Relaxed crystal structures

Sr3Y2Si3 (R-3m), relaxed in r2SCAN:
{"group": "R-3m", "cell": {"a": 4.564, "c": 48.358}, "sites": [["Sr", "3a", 0, 0, 0], ["Sr", "6c", 0, 0, 0.2571], ["Y", "6c", 0, 0, 0.1381], ["Si", "3b", 0, 0, 0.5], ["Si", "6c", 0, 0, 0.4454]]}

Sr3Y2Si3 (P63/mcm), relaxed in r2SCAN:
{"group": "P6_3/mcm", "cell": {"a": 8.891, "c": 6.886}, "sites": [["Sr", "6g", 0.2645, 0, 0.25], ["Y", "4d", "1/3", "2/3", 0], ["Si", "6g", 0.6065, 0, 0.25]]}

Sr3Y2Si3 (P4/mbm), relaxed in r2SCAN:
{"group": "P4/mbm", "cell": {"a": 7.868, "c": 14.789}, "sites": [["Sr", "2a", 0, 0, 0], ["Sr", "2b", 0, 0, 0.5], ["Sr", "8k", 0.3261, 0.8261, 0.3457], ["Y", "8k", 0.1742, 0.6742, 0.1299], ["Si", "4g", 0.3838, 0.8838, 0], ["Si", "4h", 0.1092, 0.6092, 0.5], ["Si", "4e", 0, 0, 0.2225]]}

Sr3Y2Si3 (Pnma), relaxed in r2SCAN:
{"group": "Pnma", "cell": {"a": 12.615, "b": 9.063, "c": 8.266}, "sites": [["Sr", "8d", 0.0856, 0.041, 0.1816], ["Sr", "4c", 0.3074, 0.25, 0.3506], ["Y", "4c", 0.2205, 0.25, 0.8106], ["Y", "4c", 0.0002, 0.25, 0.5517], ["Si", "8d", 0.335, 0.0079, 0.0472], ["Si", "4c", 0.5007, 0.25, 0.594]]}

Sr3Y2Si3 (Pbam), relaxed in r2SCAN:
{"group": "Pbam", "cell": {"a": 7.895, "b": 13.352, "c": 4.64}, "sites": [["Sr", "2a", 0, 0, 0], ["Sr", "4g", 0.2138, 0.2958, 0], ["Y", "4h", 0.1339, 0.6116, 0.5], ["Si", "2c", 0, 0.5, 0], ["Si", "4h", 0.0106, 0.179, 0.5]]}

Sr3Y2Si3 (Pc), relaxed in r2SCAN:
{"group": "Pc", "cell": {"a": 41.325, "b": 7.688, "c": 7.652, "beta": 87.47}, "sites": [["Si", "2a", 0.0141, 0.275, 0.854], ["Y", "2a", 0.0347, 0.9322, 0.0237], ["Y", "2a", 0.0411, 0.5728, 0.6748], ["Y", "2a", 0.0873, 0.753, 0.336], ["Si", "2a", 0.0857, 0.1233, 0.2152], ["Si", "2a", 0.0872, 0.6322, 0.9624], ["Y", "2a", 0.1335, 0.9257, 0.0018], ["Y", "2a", 0.1332, 0.5775, 0.6535], ["Si", "2a", 0.1639, 0.7496, 0.3203], ["Si", "2a", 0.983, 0.2251, 0.1269], ["Y", "2a", 0.9624, 0.5679, 0.9573], ["Y", "2a", 0.956, 0.9272, 0.306], ["Y", "2a", 0.91, 0.7471, 0.6446], ["Si", "2a", 0.9113, 0.3765, 0.7655], ["Si", "2a", 0.9098, 0.8675, 0.0185], ["Y", "2a", 0.8636, 0.5741, 0.9786], ["Y", "2a", 0.864, 0.9228, 0.3277], ["Si", "2a", 0.833, 0.7507, 0.6605], ["Sr", "2a", 0.2123, 0.9263, 0.6318], ["Sr", "2a", 0.212, 0.5739, 0.9852], ["Sr", "2a", 0.2719, 0.7498, 0.2943], ["Si", "2a", 0.2677, 0.14, 0.405], ["Si", "2a", 0.2677, 0.3601, 0.1857], ["Sr", "2a", 0.3251, 0.9258, 0.6061], ["Sr", "2a", 0.3251, 0.5742, 0.9572], ["Si", "2a", 0.3652, 0.75, 0.272], ["Sr", "2a", 0.4127, 0.9908, 1.0019], ["Sr", "2a", 0.4127, 0.5091, 0.5194], ["Si", "2a", 0.4589, 0.75, 0.7495], ["Sr", "2a", 0.5051, 0.0026, 0.9904], ["Sr", "2a", 0.5051, 0.4976, 0.4862], ["Si", "2a", 0.551, 0.75, 0.2272], ["Sr", "2a", 0.5972, -0.0011, 0.9663], ["Sr", "2a", 0.5972, 0.501, 0.4658], ["Si", "2a", 0.6433, 0.75, 0.7049], ["Sr", "2a", 0.6893, 0.0044, 0.94], ["Sr", "2a", 0.6892, 0.4957, 0.4476], ["Si", "2a", 0.7352, 0.75, 0.1828], ["Sr", "2a", 0.7814, 0.9815, 0.9387], ["Sr", "2a", 0.7813, 0.5186, 0.4051]]}

Sr3Y2Si3 (P4/mbm), relaxed in r2SCAN:
{"group": "P4/mbm", "cell": {"a": 7.631, "c": 16.062}, "sites": [["Y", "4g", 0.1784, 0.6784, 0], ["Y", "4e", 0, 0, 0.1395], ["Si", "8k", 0.3856, 0.8856, 0.1283], ["Sr", "8k", 0.1723, 0.6723, 0.2785], ["Si", "4e", 0, 0, 0.367], ["Sr", "4h", 0.2825, 0.7825, 0.5]]}

Sr3Y2Si3 (Cmce), relaxed in r2SCAN:
{"group": "Cmce", "cell": {"a": 32.058, "b": 7.638, "c": 7.632}, "sites": [["Y", "8f", 0, 0.1771, 0.677], ["Y", "8d", 0.0677, 0, 0], ["Si", "16g", 0.0645, 0.3849, 0.8851], ["Sr", "16g", 0.139, 0.1745, 0.6759], ["Si", "8d", 0.1872, 0, 0], ["Sr", "8e", 0.25, 0.2295, 0.25]]}

Sr3Y2Si3 (Pc), relaxed in r2SCAN:
{"group": "Pc", "cell": {"a": 33.851, "b": 7.641, "c": 7.585, "beta": 86.93}, "sites": [["Si", "2a", 0.0189, 0.2745, 0.862], ["Y", "2a", 0.0424, 0.9324, 0.03], ["Y", "2a", 0.0523, 0.5696, 0.6777], ["Y", "2a", 0.1091, 0.7576, 0.3399], ["Si", "2a", 0.106, 0.1285, 0.2267], ["Si", "2a", 0.1076, 0.6425, 0.9606], ["Sr", "2a", 0.1776, 0.9259, 0.0017], ["Sr", "2a", 0.1762, 0.5735, 0.6514], ["Si", "2a", 0.2235, 0.7493, 0.3176], ["Sr", "2a", 0.2831, 0.9912, 0.5626], ["Sr", "2a", 0.2827, 0.5082, 0.046], ["Si", "2a", 0.3389, 0.75, 0.7913], ["Sr", "2a", 0.3958, 0.0024, 0.5253], ["Sr", "2a", 0.3957, 0.4978, 0.0303], ["Si", "2a", 0.4518, 0.75, 0.2644], ["Sr", "2a", 0.5084, 0.0002, 0.5017], ["Sr", "2a", 0.5083, 0.4997, 1.0002], ["Si", "2a", 0.5648, 0.75, 0.7374], ["Sr", "2a", 0.621, -0.004, 0.4701], ["Sr", "2a", 0.621, 0.5041, 0.9778], ["Si", "2a", 0.6773, 0.7501, 0.2104], ["Sr", "2a", 0.7338, 0.9826, 0.962], ["Sr", "2a", 0.7336, 0.5175, 0.4318], ["Si", "2a", 0.7968, 0.7505, 0.6823], ["Y", "2a", 0.8341, 0.573, 0.9976], ["Y", "2a", 0.8345, 0.9238, 0.3487], ["Y", "2a", 0.8915, 0.7471, 0.6619], ["Si", "2a", 0.8927, 0.376, 0.7812], ["Si", "2a", 0.891, 0.867, 0.0369], ["Y", "2a", 0.9477, 0.9271, 0.3205], ["Y", "2a", 0.9558, 0.5683, 0.9717], ["Si", "2a", 0.9814, 0.2261, 0.141]]}

Sr3Y2Si3 (Fmm2), relaxed in r2SCAN:
{"group": "Fmm2", "cell": {"a": 10.831, "b": 14.576, "c": 11.801}, "sites": [["Sr", "8c", 0, 0.1479, 0], ["Sr", "16e", 0.1679, 0.1401, 0.338], ["Y", "8c", 0, 0.1425, 0.6662], ["Y", "8d", 0.2469, 0, 0.0935], ["Si", "4a", 0, 0, 0.191], ["Si", "4a", 0, 0, 0.4966], ["Si", "8b", 0.25, 0.25, 0.0957], ["Si", "8d", 0.1127, 0, 0.8219]]}

Sr3Y2Si3 (C2/c), relaxed in r2SCAN:
{"group": "C2/c", "cell": {"a": 5.715, "b": 158.933, "c": 5.714, "beta": 93.85}, "sites": [["Sr", "4e", 0, 0.0957, 0.25], ["Sr", "4e", 0, 0.1374, 0.25], ["Sr", "4e", 0, 0.1792, 0.25], ["Sr", "4e", 0, 0.2026, 0.25], ["Sr", "4e", 0, 0.2263, 0.25], ["Sr", "4e", 0, 0.25, 0.25], ["Sr", "4e", 0, 0.2737, 0.25], ["Sr", "4e", 0, 0.2974, 0.25], ["Sr", "4e", 0, 0.3208, 0.25], ["Sr", "4e", 0, 0.3626, 0.25], ["Sr", "4e", 0, 0.4043, 0.25], ["Sr", "4e", 0, 0.6168, 0.25], ["Sr", "4e", 0, 0.658, 0.25], ["Sr", "4e", 0, 0.8417, 0.25], ["Sr", "4e", 0, 0.8833, 0.25], ["Y", "4e", 0, 0.0261, 0.25], ["Y", "4e", 0, 0.4739, 0.25], ["Y", "4e", 0, 0.5406, 0.25], ["Y", "4e", 0, 0.9594, 0.25], ["Y", "8f", 0.25, 0.0073, 0.5], ["Y", "8f", 0.25, 0.0594, 0], ["Y", "8f", 0.25, 0.0741, 0.5], ["Si", "4e", 0, 0.045, 0.25], ["Si", "4e", 0, 0.455, 0.25], ["Si", "4e", 0, 0.5217, 0.25], ["Si", "4e", 0, 0.5874, 0.25], ["Si", "4e", 0, 0.7144, 0.25], ["Si", "4e", 0, 0.7619, 0.25], ["Si", "4e", 0, 0.8094, 0.25], ["Si", "4e", 0, 0.9126, 0.25], ["Si", "4e", 0, 0.9783, 0.25], ["Si", "8f", 0.25, 0.0117, 0], ["Si", "8f", 0.25, 0.0551, 0.5], ["Si", "8f", 0.25, 0.0783, 0]]}

Sr3Y2Si3 (Pc), relaxed in r2SCAN:
{"group": "Pc", "cell": {"a": 41.971, "b": 7.653, "c": 7.611, "beta": 92.76}, "sites": [["Si", "2a", 0.0154, 0.2759, 0.871], ["Y", "2a", 0.0353, 0.9323, 0.0503], ["Y", "2a", 0.0427, 0.5705, 0.7027], ["Y", "2a", 0.0874, 0.755, 0.3891], ["Si", "2a", 0.0869, 0.1284, 0.2753], ["Si", "2a", 0.0882, 0.6418, 0.0095], ["Y", "2a", 0.1386, 0.9284, 0.0825], ["Y", "2a", 0.138, 0.572, 0.7266], ["Si", "2a", 0.1872, 0.1394, 0.3077], ["Si", "2a", 0.1872, 0.6393, 0.0275], ["Sr", "2a", 0.193, 0.7494, 0.4193], ["Sr", "2a", 0.245, 0.9251, 0.1078], ["Sr", "2a", 0.245, 0.5748, 0.7581], ["Si", "2a", 0.2844, 0.7501, 0.4434], ["Sr", "2a", 0.3314, 0.9915, 0.7139], ["Sr", "2a", 0.3314, 0.5085, 0.1977], ["Si", "2a", 0.3768, 0.75, 0.9679], ["Sr", "2a", 0.4225, 0.0022, 0.728], ["Sr", "2a", 0.4225, 0.4978, 0.2321], ["Si", "2a", 0.4677, 0.75, 0.4921], ["Sr", "2a", 0.5133, -0.0002, 0.7544], ["Sr", "2a", 0.5133, 0.5002, 0.254], ["Si", "2a", 0.5587, 0.75, 0.0163], ["Sr", "2a", 0.6042, -0.0005, 0.7788], ["Sr", "2a", 0.6042, 0.5005, 0.278], ["Si", "2a", 0.6497, 0.75, 0.5406], ["Sr", "2a", 0.6951, 0.0038, 0.7992], ["Sr", "2a", 0.695, 0.4962, 0.3061], ["Si", "2a", 0.7405, 0.75, 0.0648], ["Sr", "2a", 0.7858, 0.9832, 0.8422], ["Sr", "2a", 0.7857, 0.517, 0.3119], ["Si", "2a", 0.8368, 0.7506, 0.5914], ["Y", "2a", 0.8669, 0.5737, 0.9243], ["Y", "2a", 0.8673, 0.9236, 0.2746], ["Y", "2a", 0.913, 0.7469, 0.6139], ["Si", "2a", 0.9141, 0.376, 0.7348], ["Si", "2a", 0.9127, 0.8668, 0.9885], ["Y", "2a", 0.9582, 0.9278, 0.2981], ["Y", "2a", 0.9647, 0.5686, 0.9526], ["Si", "2a", 0.9853, 0.2256, 0.1329]]}

Sr3Y2Si3 (P21/c), relaxed in r2SCAN:
{"group": "P2_1/c", "cell": {"a": 33.66, "b": 7.648, "c": 7.628, "beta": 90.16}, "sites": [["Sr", "4e", 0.0002, 0.25, 0.0007], ["Sr", "4e", 0.1127, 0.7473, 0.004], ["Sr", "4e", 0.1134, 0.2475, -0.0009], ["Sr", "4e", 0.2249, 0.736, 0.4969], ["Sr", "4e", 0.2266, 0.2409, 0.5161], ["Sr", "4e", 0.3253, 0.6679, 0.1063], ["Y", "4e", 0.3324, 0.1808, 0.9565], ["Y", "4e", 0.3917, 0.506, 0.7762], ["Y", "4e", 0.45, 0.6649, 0.109], ["Y", "4e", 0.4546, 0.1761, 0.9604], ["Si", "4e", 0.0566, 0.0006, 0.2508], ["Si", "4e", 0.1698, 0.5026, 0.2528], ["Si", "4e", 0.2888, 0.0249, 0.2623], ["Si", "4e", 0.3913, 0.6075, 0.3984], ["Si", "4e", 0.392, 0.1282, 0.6631], ["Si", "4e", 0.4799, 0.5234, 0.7729]]}
